Relaxed structures: Pnma NiSi(111) on P63/mmc Zr(0001)

2 cells of NiSi(111) on 8 of Zr(0001), with [01-1] along [11-20]; the film is strained by −0.1% and −4.4% in the plane and +1.6% along its normal. The learned potential PET-MAD placed the film on the substrate, for up to three pairs of terminations. DFT then relaxed up to 6 Å on each side of the interface, with the rest of the substrate held and the rest of the film rigid, and the same atoms of each slab alone.

The interface (40 Ni, 40 Si and 40 Zr atoms), relaxed in r2SCAN+rVV10:
120
Lattice="-6.4726 0 0 3.2363 -11.2109 0 0 0 38.4" pbc="T T F"
Zr -1.63 -10.277 7.635
Zr 1.607 -10.277 7.635
Zr -3.248 -7.474 7.635
Zr -0.012 -7.474 7.635
Zr -4.866 -4.672 7.635
Zr -1.63 -4.672 7.635
Zr -3.248 -1.869 7.635
Zr -0.012 -1.869 7.635
Zr -3.236 -9.345 10.062
Zr 0.001 -9.345 10.062
Zr -1.617 -6.542 10.062
Zr 1.619 -6.542 10.062
Zr -3.236 -3.739 10.062
Zr 0.001 -3.739 10.062
Zr -4.854 -0.936 10.062
Zr -1.617 -0.936 10.062
Zr -1.618 -10.277 12.67
Zr 1.618 -10.277 12.67
Zr -3.236 -7.474 12.67
Zr 0 -7.474 12.67
Zr -4.854 -4.671 12.67
Zr -1.618 -4.671 12.67
Zr -3.236 -1.869 12.67
Zr 0 -1.869 12.67
Zr 1.821 -6.365 15.127
Zr -5.162 -0.752 15.079
Zr -1.336 -6.392 15.161
Zr -1.865 -0.781 15.229
Zr -3.8 -9.205 15.27
Zr 0.215 -3.592 15.265
Zr -2.939 -3.716 15.412
Zr -0.563 -9.337 15.499
Zr -2.649 -7.446 17.554
Zr -4.03 -1.803 17.633
Zr -2.658 -10.537 17.737
Zr 0.635 -7.565 17.795
Zr -4.491 -4.875 17.807
Zr -1.073 -4.929 17.934
Zr -0.804 -2.013 17.85
Zr 0.8 -10.542 17.978
Ni -1.147 -9.075 19.119
Ni -2.861 -3.454 19.196
Ni -3.754 -8.848 19.447
Ni -5.443 -3.228 19.509
Si -4.073 -6.692 19.908
Si -5.611 -1.05 19.913
Si -0.894 -7.207 20.217
Si -2.424 -1.579 20.229
Ni 2.186 -11.095 20.262
Ni 0.481 -5.516 20.26
Si 0.751 -9.217 20.423
Si -0.931 -3.652 20.428
Ni -0.532 -11.048 20.562
Ni -2.224 -5.459 20.586
Si -2.425 -9.885 20.87
Si -4.118 -4.319 20.893
Ni -2.756 -7.68 21.548
Ni -4.329 -2.078 21.525
Ni -0.522 -1.857 21.736
Ni 1.064 -7.454 21.774
Si 2.353 -10.91 22.541
Si 0.713 -5.302 22.553
Ni 0.434 -9.695 22.775
Ni -1.192 -4.089 22.786
Si -0.88 -7.818 22.933
Si -2.53 -5.884 22.901
Si -2.475 -2.206 22.926
Si -4.137 -0.282 22.884
Ni -2.213 -9.605 23.148
Ni -3.833 -3.995 23.149
Si 2.333 -8.444 23.335
Si 0.725 -2.83 23.322
Ni -4.455 -6.293 24.088
Ni -6.065 -0.687 24.085
Ni -0.64 -6.051 24.335
Ni -2.253 -0.441 24.332
Si 0.675 -9.494 25.079
Si -0.943 -3.888 25.079
Ni -1.24 -8.317 25.303
Ni -2.858 -2.711 25.303
Si -2.562 -10.104 25.444
Si -4.18 -4.499 25.444
Si -2.578 -6.465 25.5
Si -4.196 -0.859 25.5
Ni -3.9 -8.253 25.642
Ni -5.518 -2.648 25.642
Si 0.659 -7.075 25.865
Si -0.959 -1.469 25.865
Ni 1.971 -10.522 26.603
Ni 0.353 -4.916 26.603
Ni -0.688 -10.276 26.831
Ni -2.306 -4.671 26.831
Si -1.004 -8.13 27.61
Si -2.622 -2.524 27.61
Ni -2.917 -6.955 27.768
Ni -4.535 -1.35 27.768
Si 2.233 -8.739 27.983
Si 0.615 -3.133 27.983
Si -2.604 -10.69 28.055
Si -4.222 -5.084 28.055
Ni 0.891 -6.866 28.165
Ni -0.727 -1.261 28.165
Si -1.042 -5.696 28.372
Si -2.66 -0.09 28.372
Ni 0.285 -9.127 29.12
Ni -1.333 -3.521 29.12
Ni -2.374 -8.87 29.399
Ni -3.992 -3.265 29.399
Si -2.699 -6.798 30.169
Si -4.318 -1.193 30.169
Ni -2.951 -11.091 30.332
Ni -4.569 -5.486 30.332
Ni 0.929 -11.191 30.579
Si 2.152 -9.259 30.604
Si 0.739 -7.349 30.589
Ni -0.689 -5.586 30.579
Si 0.534 -3.654 30.604
Si -0.879 -1.744 30.589
Si -1.003 -10.038 30.836
Si -2.621 -4.433 30.836

The strained slab of Pnma NiSi(111) alone (40 Ni and 40 Si atoms), relaxed in r2SCAN+rVV10:
80
Lattice="-6.4726 0 0 3.2363 -11.2109 0 0 0 25.6" pbc="T T F"
Ni -1.372 -9.033 7
Ni -2.99 -3.427 7
Ni -3.841 -8.614 7.352
Ni -5.46 -3.008 7.352
Si -4.077 -6.458 7.637
Si -5.695 -0.852 7.637
Si 0.619 -9.211 7.955
Si -0.898 -7.192 8.046
Si -0.999 -3.605 7.955
Si -2.516 -1.587 8.046
Ni 2.017 -10.983 8.144
Ni 0.398 -5.377 8.144
Ni -0.586 -11.004 8.437
Ni -2.205 -5.398 8.437
Si -2.54 -9.848 8.66
Si -4.158 -4.242 8.66
Ni -2.792 -7.633 9.348
Ni -4.411 -2.028 9.348
Ni 1.04 -7.463 9.431
Ni -0.578 -1.858 9.431
Si 2.336 -10.936 10.347
Si 0.718 -5.331 10.347
Ni 0.454 -9.687 10.503
Ni -1.164 -4.082 10.503
Si -0.874 -7.818 10.673
Si -2.516 -5.86 10.68
Si -2.492 -2.212 10.673
Si -4.134 -0.254 10.68
Ni -2.228 -9.597 10.915
Ni -3.846 -3.992 10.915
Si 2.304 -8.431 11.066
Si 0.686 -2.825 11.066
Ni -4.446 -6.29 11.863
Ni -6.064 -0.685 11.863
Ni -0.636 -6.049 12.105
Ni -2.254 -0.444 12.105
Si 0.681 -9.492 12.837
Si -0.937 -3.886 12.837
Ni -1.234 -8.315 13.061
Ni -2.852 -2.709 13.061
Si -2.556 -10.102 13.202
Si -4.174 -4.497 13.202
Si -2.571 -6.463 13.258
Si -4.19 -0.857 13.258
Ni -3.893 -8.251 13.4
Ni -5.511 -2.646 13.4
Si 0.665 -7.073 13.623
Si -0.953 -1.467 13.623
Ni 1.977 -10.52 14.361
Ni 0.359 -4.914 14.361
Ni -0.681 -10.274 14.588
Ni -2.3 -4.669 14.588
Si -0.998 -8.128 15.368
Si -2.616 -2.522 15.368
Ni -2.91 -6.953 15.526
Ni -4.529 -1.348 15.526
Si 2.24 -8.737 15.741
Si 0.621 -3.131 15.741
Si -2.598 -10.688 15.812
Si -4.216 -5.082 15.812
Ni 0.897 -6.864 15.923
Ni -0.721 -1.259 15.923
Si -1.036 -5.694 16.13
Si -2.654 -0.088 16.13
Ni 0.291 -9.125 16.878
Ni -1.327 -3.519 16.878
Ni -2.368 -8.868 17.157
Ni -3.986 -3.263 17.157
Si -2.693 -6.796 17.927
Si -4.311 -1.191 17.927
Ni -2.945 -11.089 18.09
Ni -4.563 -5.484 18.09
Ni 0.935 -11.189 18.337
Si 0.746 -7.348 18.347
Ni -0.683 -5.584 18.337
Si -0.873 -1.742 18.347
Si 2.158 -9.258 18.362
Si 0.54 -3.652 18.362
Si -0.997 -10.036 18.594
Si -2.615 -4.431 18.594

The interface (40 Ni, 40 Si and 40 Zr atoms), relaxed in r2SCAN+rVV10:
120
Lattice="-6.4726 0 0 3.2363 -11.2109 0 0 0 38.4" pbc="T T F"
Zr -1.63 -10.277 7.451
Zr 1.607 -10.277 7.451
Zr -3.248 -7.474 7.451
Zr -0.012 -7.474 7.451
Zr -4.866 -4.672 7.451
Zr -1.63 -4.672 7.451
Zr -3.248 -1.869 7.451
Zr -0.012 -1.869 7.451
Zr -3.236 -9.345 9.877
Zr 0.001 -9.345 9.877
Zr -1.617 -6.542 9.877
Zr 1.619 -6.542 9.877
Zr -3.236 -3.739 9.877
Zr 0.001 -3.739 9.877
Zr -4.854 -0.936 9.877
Zr -1.617 -0.936 9.877
Zr -1.618 -10.277 12.486
Zr 1.618 -10.277 12.486
Zr -3.236 -7.474 12.486
Zr 0 -7.474 12.486
Zr -4.854 -4.671 12.486
Zr -1.618 -4.671 12.486
Zr -3.236 -1.869 12.486
Zr 0 -1.869 12.486
Zr -1.571 -6.55 14.9
Zr -0.077 -9.475 15.037
Zr 1.835 -6.415 15.008
Zr -4.997 -0.941 15.009
Zr -3.371 -9.299 15.138
Zr -3.208 -3.671 15.06
Zr 0.115 -3.729 15.125
Zr -1.677 -0.889 15.13
Zr 0.305 -7.411 17.162
Zr -1.526 -4.766 17.459
Zr -3.522 -1.824 17.522
Zr -1.729 -10.398 17.601
Zr -2.829 -7.512 17.627
Zr -0.315 -1.868 17.721
Zr -4.729 -4.795 17.927
Zr 1.573 -10.074 17.974
Ni -0.413 -8.665 19.386
Ni -2.269 -3.212 19.359
Si 1.796 -7.328 19.503
Si -0.733 -6.447 19.626
Si -2.145 -1.001 19.739
Si -0.204 -3.881 19.842
Si -2.584 -9.133 19.933
Ni -2.87 -5.729 19.91
Ni -0.813 -11.043 20.045
Si -5.306 -1.669 20.002
Ni 2.981 -11.097 20.276
Si -4.008 -3.828 20.42
Si 1.046 -9.835 20.704
Ni 1.076 -5.456 20.685
Ni -0.855 -2.163 21.263
Ni 0.657 -7.713 21.438
Ni -1.911 -7.569 21.43
Ni -3.513 -1.92 21.503
Si -2.312 -5.438 22.173
Si -0.628 -10.978 22.316
Ni -2.569 -9.786 22.489
Si -3.838 -7.878 22.619
Ni -4.194 -4.183 22.646
Si -0.652 -0.362 22.622
Ni -0.348 -4.173 22.701
Si -5.497 -2.317 22.671
Si 0.981 -6.014 22.843
Ni 1.269 -9.673 22.956
Si -0.717 -8.536 23.088
Si -2.212 -2.981 23.051
Ni -1.004 -6.363 23.842
Ni -2.569 -0.803 23.833
Ni -3.598 -6.148 24.117
Ni -5.236 -0.541 24.086
Si -2.301 -9.595 24.838
Si -3.919 -3.989 24.838
Ni 2.257 -8.418 25.062
Ni 0.638 -2.812 25.062
Si 0.934 -10.205 25.203
Si -0.684 -4.6 25.203
Si 0.919 -6.566 25.259
Si -0.699 -0.96 25.259
Ni -0.403 -8.354 25.401
Ni -2.021 -2.749 25.401
Si -2.317 -7.176 25.624
Si -3.935 -1.57 25.624
Ni -1.009 -10.628 26.347
Ni -2.627 -5.022 26.347
Ni 2.802 -10.379 26.595
Ni 1.184 -4.773 26.595
Si -3.949 -8.232 27.369
Si -5.567 -2.627 27.369
Ni 0.592 -7.06 27.552
Ni -1.027 -1.454 27.552
Si -0.74 -8.843 27.741
Si -2.358 -3.238 27.741
Si 0.866 -10.812 27.753
Si -0.752 -5.206 27.753
Ni -2.084 -6.983 27.951
Ni -3.702 -1.377 27.951
Si -4.007 -5.789 28.105
Si -5.625 -0.184 28.105
Ni -2.659 -9.255 28.908
Ni -4.277 -3.65 28.908
Ni 1.169 -9.046 29.087
Ni -0.449 -3.441 29.087
Si 0.848 -6.944 29.917
Si -0.77 -1.339 29.917
Ni -0.988 -5.653 30.036
Ni -2.606 -0.048 30.036
Si -0.746 -9.46 30.314
Ni -3.562 -5.77 30.277
Si -2.364 -3.854 30.314
Ni -5.181 -0.164 30.277
Si -2.035 -7.515 30.491
Si -3.654 -1.909 30.491
Si 2.565 -10.245 30.663
Si 0.947 -4.639 30.663
Ni -4.07 -8.098 30.999
Ni -5.688 -2.493 30.999

The strained slab of Pnma NiSi(111) alone (40 Ni and 40 Si atoms), relaxed in r2SCAN+rVV10:
80
Lattice="-6.4726 0 0 3.2363 -11.2109 0 0 0 25.6" pbc="T T F"
Ni -0.518 -8.706 6.99
Ni -2.136 -3.1 6.99
Si -0.666 -6.551 7.27
Si -2.285 -0.945 7.27
Si -2.539 -9.323 7.54
Si -4.157 -3.717 7.54
Ni -1.013 -11.051 7.735
Si -3.844 -7.353 7.688
Ni -2.631 -5.446 7.735
Si -5.462 -1.748 7.688
Ni 2.875 -11.171 7.985
Ni 1.257 -5.565 7.985
Si 1.027 -9.884 8.08
Si -0.591 -4.278 8.08
Ni 0.718 -7.778 8.915
Ni -0.9 -2.172 8.915
Ni -1.926 -7.561 9.067
Ni -3.544 -1.956 9.068
Si -0.606 -11.029 9.904
Si -2.225 -5.424 9.904
Ni -2.518 -9.821 10.069
Ni -4.136 -4.216 10.069
Si 0.987 -5.995 10.248
Si -0.631 -0.39 10.248
Si -3.847 -7.951 10.271
Si -5.466 -2.345 10.271
Ni 1.279 -9.735 10.455
Ni -0.339 -4.13 10.456
Si -0.653 -8.565 10.649
Si -2.272 -2.96 10.649
Ni -0.943 -6.41 11.435
Ni -2.561 -0.805 11.435
Ni -3.598 -6.169 11.672
Ni -5.216 -0.564 11.672
Si -2.285 -9.613 12.406
Si -3.903 -4.008 12.406
Ni 2.273 -8.436 12.63
Ni 0.655 -2.831 12.63
Si 0.951 -10.224 12.771
Si 0.935 -6.584 12.827
Si -0.668 -4.618 12.771
Si -0.683 -0.979 12.827
Ni -0.387 -8.373 12.969
Ni -2.005 -2.767 12.969
Si -2.301 -7.194 13.192
Si -3.919 -1.589 13.192
Ni -0.993 -10.646 13.915
Ni -2.611 -5.04 13.915
Ni 2.818 -10.397 14.163
Ni 1.2 -4.791 14.163
Si -3.932 -8.25 14.936
Si -5.551 -2.645 14.936
Ni 0.608 -7.078 15.119
Ni -1.01 -1.472 15.119
Si 0.882 -10.83 15.321
Si -0.723 -8.861 15.309
Si -0.736 -5.225 15.321
Si -2.342 -3.256 15.309
Ni -2.067 -7.001 15.519
Ni -3.685 -1.395 15.519
Si -3.991 -5.808 15.672
Si -5.609 -0.202 15.672
Ni -2.643 -9.273 16.476
Ni -4.261 -3.668 16.476
Ni 1.186 -9.064 16.655
Ni -0.432 -3.459 16.655
Si 0.864 -6.962 17.485
Si -0.754 -1.357 17.485
Ni -0.971 -5.672 17.604
Ni -2.59 -0.066 17.604
Ni -3.546 -5.788 17.845
Ni -5.164 -0.183 17.845
Si -0.729 -9.478 17.882
Si -2.348 -3.873 17.882
Si -2.019 -7.533 18.059
Si -3.637 -1.928 18.059
Si 2.581 -10.263 18.23
Si 0.963 -4.658 18.23
Ni -4.054 -8.117 18.567
Ni -5.672 -2.511 18.567

The interface (40 Ni, 40 Si and 40 Zr atoms), relaxed in r2SCAN+rVV10:
120
Lattice="-6.4726 0 0 3.2363 -11.2109 0 0 0 38.4" pbc="T T F"
Zr -1.63 -10.277 7.325
Zr 1.607 -10.277 7.325
Zr -3.248 -7.474 7.325
Zr -0.012 -7.474 7.325
Zr -4.866 -4.672 7.325
Zr -1.63 -4.672 7.325
Zr -3.248 -1.869 7.325
Zr -0.012 -1.869 7.325
Zr -3.236 -9.345 9.752
Zr 0.001 -9.345 9.752
Zr -1.617 -6.542 9.752
Zr 1.619 -6.542 9.752
Zr -3.236 -3.739 9.752
Zr 0.001 -3.739 9.752
Zr -4.854 -0.936 9.752
Zr -1.617 -0.936 9.752
Zr -1.618 -10.277 12.36
Zr 1.618 -10.277 12.36
Zr -3.236 -7.474 12.36
Zr 0 -7.474 12.36
Zr -4.854 -4.671 12.36
Zr -1.618 -4.671 12.36
Zr -3.236 -1.869 12.36
Zr 0 -1.869 12.36
Zr -3.27 -9.385 14.902
Zr 1.591 -6.598 14.893
Zr -3.139 -3.744 14.9
Zr 0.043 -3.739 14.919
Zr -4.828 -0.879 14.906
Zr -1.625 -0.926 14.854
Zr -0.104 -9.255 15.035
Zr -1.586 -6.457 14.993
Zr -4.57 -4.7 17.337
Zr 1.479 -10.384 17.415
Zr -3.241 -7.581 17.386
Zr 0.039 -1.863 17.37
Zr -3.308 -1.81 17.372
Zr -1.758 -10.301 17.581
Zr 0.024 -7.359 17.733
Zr -1.383 -4.321 17.827
Si -0.205 -0.26 19.495
Si -1.985 -6.149 19.593
Ni -2.065 -1.601 19.627
Si -0.127 -10.977 19.688
Si 1.341 -8.917 19.724
Si 1.004 -5.34 19.681
Si -3.608 -3.453 19.65
Si -1.995 -8.523 19.757
Ni -4.048 -7.034 19.825
Ni -4.776 -1.556 19.913
Si -0.192 -2.885 20.013
Ni -0.135 -7.296 20.354
Ni -2.064 -10.473 20.918
Ni -0.665 -4.903 21.043
Ni 1.688 -10.704 21.159
Ni -3.265 -5.085 21.225
Si -1.86 -1.682 21.886
Si -3.478 -7.278 21.958
Ni -3.826 -2.848 22.117
Ni 1.106 -8.471 22.193
Si -0.237 -10.329 22.343
Si -5.146 -1.056 22.276
Ni -1.568 -8.503 22.395
Si 1.296 -4.715 22.354
Si -0.27 -6.654 22.473
Ni -0.007 -2.921 22.505
Si -3.45 -9.721 22.709
Si -1.961 -4.082 22.763
Ni -2.245 -6.276 23.526
Ni -0.607 -0.669 23.485
Ni -3.257 -0.917 23.72
Ni 1.612 -6.515 23.758
Si -3.585 -3.06 24.45
Si 1.298 -8.688 24.455
Ni -0.632 -9.856 24.708
Ni 0.986 -4.251 24.708
Si -1.954 -8.069 24.849
Si -0.336 -2.463 24.849
Si -0.352 -6.103 24.905
Si -5.206 -0.497 24.905
Ni -3.292 -9.92 25.047
Ni -1.673 -4.314 25.047
Si 1.267 -11.098 25.27
Si -3.588 -5.493 25.27
Ni -3.895 -7.649 25.992
Ni -2.276 -2.044 25.992
Ni -0.091 -7.898 26.244
Ni -4.945 -2.293 26.244
Si -0.36 -10.037 27.022
Si 1.258 -4.431 27.022
Ni -2.297 -11.208 27.193
Ni -0.679 -5.603 27.193
Si -3.637 -9.424 27.406
Si -2.025 -7.457 27.404
Si -2.019 -3.819 27.406
Si -0.407 -1.851 27.404
Ni -3.356 -5.677 27.591
Ni -1.738 -0.072 27.591
Si 1.223 -6.909 27.735
Si -3.631 -1.304 27.735
Ni 0.92 -9.046 28.616
Ni -3.935 -3.44 28.616
Ni -1.724 -9.222 28.727
Ni -0.105 -3.617 28.727
Si -0.355 -5.824 29.453
Si -5.21 -0.218 29.453
Ni -2.297 -6.989 29.667
Ni -0.679 -1.384 29.667
Ni 1.57 -6.97 29.944
Ni -3.285 -1.365 29.944
Si -3.621 -8.794 30.009
Si -2.003 -3.189 30.009
Si 1.34 -10.789 30.095
Si -3.515 -5.183 30.095
Si -0.411 -8.09 30.381
Si -5.266 -2.484 30.381
Ni -0.658 -10.223 30.77
Ni 0.96 -4.617 30.77
Ni -3.159 -10.61 31.102
Ni -1.541 -5.004 31.102

The strained slab of Pnma NiSi(111) alone (40 Ni and 40 Si atoms), relaxed in r2SCAN+rVV10:
80
Lattice="-6.4726 0 0 3.2363 -11.2109 0 0 0 25.6" pbc="T T F"
Si -1.867 -6.01 6.928
Si -0.249 -0.404 6.928
Si -0.175 -10.802 7.232
Si 1.263 -8.874 7.25
Si 1.443 -5.196 7.232
Si -3.592 -3.268 7.25
Ni -3.82 -7.119 7.252
Ni -2.202 -1.514 7.252
Ni 0.071 -7.037 7.512
Ni -4.784 -1.431 7.512
Si -1.833 -8.349 7.631
Si -0.215 -2.743 7.631
Ni -2.128 -10.421 8.42
Ni -0.51 -4.815 8.42
Ni 1.696 -10.682 8.679
Ni -3.158 -5.076 8.679
Si -3.462 -7.25 9.439
Si -1.844 -1.645 9.439
Ni 1.077 -8.424 9.663
Ni -3.778 -2.818 9.663
Si -0.251 -10.307 9.836
Si -0.285 -6.642 9.766
Si -5.105 -4.701 9.836
Si -5.139 -1.036 9.766
Ni -1.586 -8.523 10.048
Ni 0.033 -2.917 10.048
Si -3.502 -9.694 10.215
Si -1.884 -4.089 10.215
Ni -2.2 -6.243 10.999
Ni -0.582 -0.637 10.999
Ni 1.621 -6.476 11.223
Ni -3.234 -0.87 11.223
Si 1.313 -8.638 11.948
Si -3.541 -3.033 11.948
Ni -0.603 -9.827 12.201
Ni 1.015 -4.222 12.201
Si -1.925 -8.04 12.343
Si -0.307 -2.434 12.343
Si -0.322 -6.074 12.399
Si -5.177 -0.468 12.399
Ni -3.263 -9.891 12.54
Ni -1.644 -4.285 12.54
Si 1.296 -11.069 12.763
Si -3.558 -5.464 12.763
Ni -3.866 -7.62 13.486
Ni -2.247 -2.015 13.486
Ni -0.062 -7.869 13.738
Ni -4.916 -2.264 13.738
Si -0.331 -10.008 14.516
Si -5.185 -4.402 14.516
Ni -2.268 -11.179 14.686
Ni -0.65 -5.574 14.686
Si -3.608 -9.395 14.899
Si -1.996 -7.428 14.897
Si -1.99 -3.79 14.899
Si -0.378 -1.822 14.897
Ni -3.327 -5.649 15.085
Ni -1.709 -0.043 15.085
Si 1.252 -6.88 15.229
Si -3.602 -1.275 15.229
Ni 0.949 -9.017 16.11
Ni -3.905 -3.411 16.11
Ni -1.694 -9.193 16.22
Ni -0.076 -3.588 16.22
Si -0.326 -5.795 16.947
Si -5.181 -0.189 16.947
Ni -2.268 -6.96 17.16
Ni -0.65 -1.355 17.16
Ni 1.599 -6.941 17.437
Ni -3.255 -1.336 17.437
Si -3.592 -8.765 17.503
Si -1.974 -3.16 17.503
Si 1.369 -10.76 17.589
Si -3.486 -5.154 17.589
Si -0.382 -8.061 17.875
Si -5.237 -2.455 17.875
Ni -0.629 -10.194 18.263
Ni 0.989 -4.588 18.263
Ni -3.13 -10.581 18.595
Ni -1.512 -4.975 18.595
